Relaxed structures: Fd-3m TiW(100) [bcc (100)] on Cmcm CaPtO3(001)

3 cells of TiW(100) on 4 of CaPtO3(001), with [001] along [100]; the film is strained by +3.5% and −0.9% in the plane and −1.6% along its normal. The learned potential PET-MAD placed the film on the substrate, for up to three pairs of terminations. DFT then relaxed up to 6 Å on each side of the interface, with the rest of the substrate held and the rest of the film rigid, and the same atoms of each slab alone.

The interface (24 Ca, 72 O, 24 Pt, 24 Ti and 24 W atoms), relaxed in r2SCAN+rVV10:
168
Lattice="-6.284 0 0 -3.142 -9.8489 0 0 0 48" pbc="T T F"
O -9.204 -9.311 6.558
O -7.633 -4.387 6.558
Ca -8.104 -7.371 6.83
Ca -6.533 -2.447 6.83
O -6.288 -6.183 8.139
O -4.717 -1.259 8.139
O -3.095 -6.153 8.151
O -1.524 -1.229 8.151
Pt -9.384 -9.824 8.449
Pt -7.813 -4.9 8.449
Pt -4.673 -4.974 8.51
Pt -3.102 -0.05 8.51
O -7.788 -8.592 8.784
O -4.708 -8.62 8.82
O -6.217 -3.668 8.784
O -3.137 -3.695 8.82
Ca -6.292 -7.402 10.255
Ca -3.124 -7.43 10.3
O -4.707 -5.773 10.334
O -7.871 -5.727 10.318
Ca -4.721 -2.478 10.255
Ca -1.553 -2.506 10.3
O -6.299 -0.802 10.318
O -3.136 -0.849 10.334
O -7.853 -8.587 11.794
O -4.716 -8.583 11.803
O -6.282 -3.662 11.794
O -3.145 -3.659 11.803
Pt -4.713 -4.924 12.138
Pt -1.571 -4.924 12.138
Pt -3.142 0 12.138
Pt 0 0 12.138
O -6.284 -6.195 12.485
O -3.142 -6.195 12.485
O -4.713 -1.271 12.485
O -1.571 -1.271 12.485
O -6.284 -9.031 13.977
O -3.142 -9.031 13.977
Ca -7.855 -7.375 13.977
Ca -4.713 -7.375 13.977
O -4.713 -4.107 13.977
O -1.571 -4.107 13.977
Ca -6.284 -2.45 13.977
Ca -3.142 -2.45 13.977
O -6.284 -6.195 15.469
O -3.142 -6.195 15.469
O -4.713 -1.271 15.469
O -1.571 -1.271 15.469
Pt -4.713 -4.924 15.816
Pt -1.571 -4.924 15.816
Pt -3.142 0 15.816
Pt 0 0 15.816
O -7.855 -8.578 16.164
O -4.713 -8.578 16.164
O -6.284 -3.654 16.164
O -3.142 -3.654 16.164
Ca -6.284 -7.398 17.656
Ca -3.142 -7.398 17.656
O -7.855 -5.742 17.656
O -4.713 -5.742 17.656
Ca -4.713 -2.474 17.656
Ca -1.571 -2.474 17.656
O -6.284 -0.818 17.656
O -3.142 -0.818 17.656
O -7.855 -8.578 19.147
O -4.713 -8.578 19.147
O -6.284 -3.654 19.147
O -3.142 -3.654 19.147
Pt -4.713 -4.924 19.495
Pt -1.571 -4.924 19.495
Pt -3.142 0 19.495
Pt 0 0 19.495
O -6.284 -6.195 19.842
O -3.142 -6.195 19.842
O -4.713 -1.271 19.842
O -1.571 -1.271 19.842
O -6.284 -9.031 21.334
O -3.142 -9.031 21.334
Ca -7.855 -7.375 21.334
Ca -4.713 -7.375 21.334
O -4.713 -4.107 21.334
O -1.571 -4.107 21.334
Ca -6.284 -2.45 21.334
Ca -3.142 -2.45 21.334
O -6.284 -6.195 22.826
O -3.142 -6.195 22.826
O -4.713 -1.271 22.826
O -1.571 -1.271 22.826
Pt -4.705 -4.954 23.192
Pt -7.838 -4.947 23.213
Pt -6.28 -0.018 23.207
Pt -3.141 -0.019 23.184
O -7.861 -8.611 23.597
O -4.693 -8.621 23.591
O -6.287 -3.701 23.601
O -3.126 -3.701 23.607
Ca -6.237 -7.449 24.799
Ca -4.756 -2.413 24.755
Ca -1.567 -2.297 24.946
Ca -3.063 -7.178 25.018
O -4.733 -5.709 25.058
O -7.694 -5.647 25.123
O -6.245 -0.742 25.065
O -3.172 -0.716 25.066
Ca -6.033 -5.107 26.761
O -4.413 -2.984 26.956
O -5.95 -7.311 27.152
Ca -3.678 -0.84 27.158
O -2.814 -7.144 27.349
O -1.955 -2.312 27.379
Pt -6.284 -2.509 27.463
Pt -4.352 -8.23 27.994
Pt -7.539 -8.136 28.07
Pt -3.1 -3.706 28.2
O -5.929 -9.341 28.716
O -9.079 -9.257 28.87
O -4.572 -4.882 29.104
O -1.613 -4.697 29.183
Ti -4.899 -3.195 30.131
O -6.49 -2.115 30.129
Ti -5.071 -9.177 30.41
O -6.159 -7.388 30.387
Ti -7.812 -6.151 30.387
W -1.755 -3.232 30.598
W -8.266 -9.32 30.657
W -4.755 -6.06 30.656
Ti -6.46 -1.244 31.899
W -3.326 -1.262 32.027
W -3.273 -7.774 32.181
W -6.378 -4.585 32.201
Ti -6.482 -7.807 32.299
Ti -3.261 -4.544 32.286
Ti -8.036 -9.527 33.635
Ti -1.702 -2.84 33.601
W -4.888 -9.498 33.668
Ti -4.823 -6.185 33.725
W -4.855 -2.856 33.659
W -7.976 -6.181 33.765
W -6.437 -1.252 35.229
Ti -3.281 -1.256 35.242
Ti -3.29 -7.867 35.288
W -6.417 -7.844 35.274
Ti -6.405 -4.501 35.282
W -3.269 -4.519 35.289
W -7.993 -9.467 36.829
Ti -4.852 -9.467 36.828
Ti -7.994 -6.184 36.828
W -4.851 -6.184 36.829
Ti -4.852 -2.901 36.828
W -1.709 -2.901 36.829
Ti -6.427 -7.826 38.411
W -3.281 -7.826 38.375
W -6.423 -4.543 38.375
Ti -3.285 -4.543 38.411
Ti -6.426 -1.26 38.411
W -3.281 -1.26 38.375
Ti -7.997 -9.468 39.992
W -4.851 -9.468 39.973
W -7.993 -6.185 39.973
Ti -4.855 -6.185 39.992
W -4.851 -2.902 39.973
Ti -1.713 -2.902 39.992
W -6.423 -7.832 41.296
W -3.281 -4.549 41.296
W -6.423 -1.266 41.296
Ti -3.283 -7.815 41.532
Ti -6.425 -4.532 41.532
Ti -3.283 -1.249 41.532

The strained slab of Fd-3m TiW(100) [bcc (100)] alone (24 Ti and 24 W atoms), relaxed in r2SCAN+rVV10:
48
Lattice="-6.284 0 0 -3.142 -9.8489 0 0 0 24" pbc="T T F"
Ti -4.625 -9.528 6.565
Ti -7.767 -6.245 6.565
Ti -4.624 -2.962 6.565
W -7.766 -9.527 6.809
W -4.624 -6.244 6.809
W -1.482 -2.961 6.809
Ti -6.195 -7.885 8.037
Ti -3.053 -4.603 8.037
Ti -6.195 -1.32 8.037
W -3.053 -7.886 8.091
W -6.195 -4.603 8.09
W -3.053 -1.32 8.091
Ti -7.766 -9.527 9.614
W -4.624 -9.527 9.644
W -7.765 -6.244 9.644
Ti -4.624 -6.244 9.613
W -4.624 -2.961 9.644
Ti -1.482 -2.961 9.614
W -6.194 -7.885 11.221
Ti -3.052 -7.886 11.228
Ti -6.194 -4.603 11.227
W -3.052 -4.602 11.221
W -6.194 -1.319 11.221
Ti -3.052 -1.32 11.228
W -7.765 -9.527 12.776
Ti -4.624 -9.527 12.775
Ti -7.766 -6.244 12.775
W -4.623 -6.244 12.776
Ti -4.624 -2.961 12.775
W -1.481 -2.961 12.776
W -3.054 -7.886 14.322
W -6.196 -4.603 14.322
W -3.054 -1.32 14.322
Ti -6.199 -7.886 14.358
Ti -3.057 -4.603 14.358
Ti -6.199 -1.321 14.358
Ti -7.769 -9.528 15.939
W -4.624 -9.528 15.92
W -7.766 -6.245 15.92
Ti -4.627 -6.245 15.939
W -4.624 -2.962 15.92
Ti -1.485 -2.962 15.939
W -6.195 -7.892 17.243
W -3.053 -4.609 17.243
W -6.195 -1.326 17.243
Ti -3.055 -7.875 17.479
Ti -6.197 -4.592 17.479
Ti -3.055 -1.309 17.479
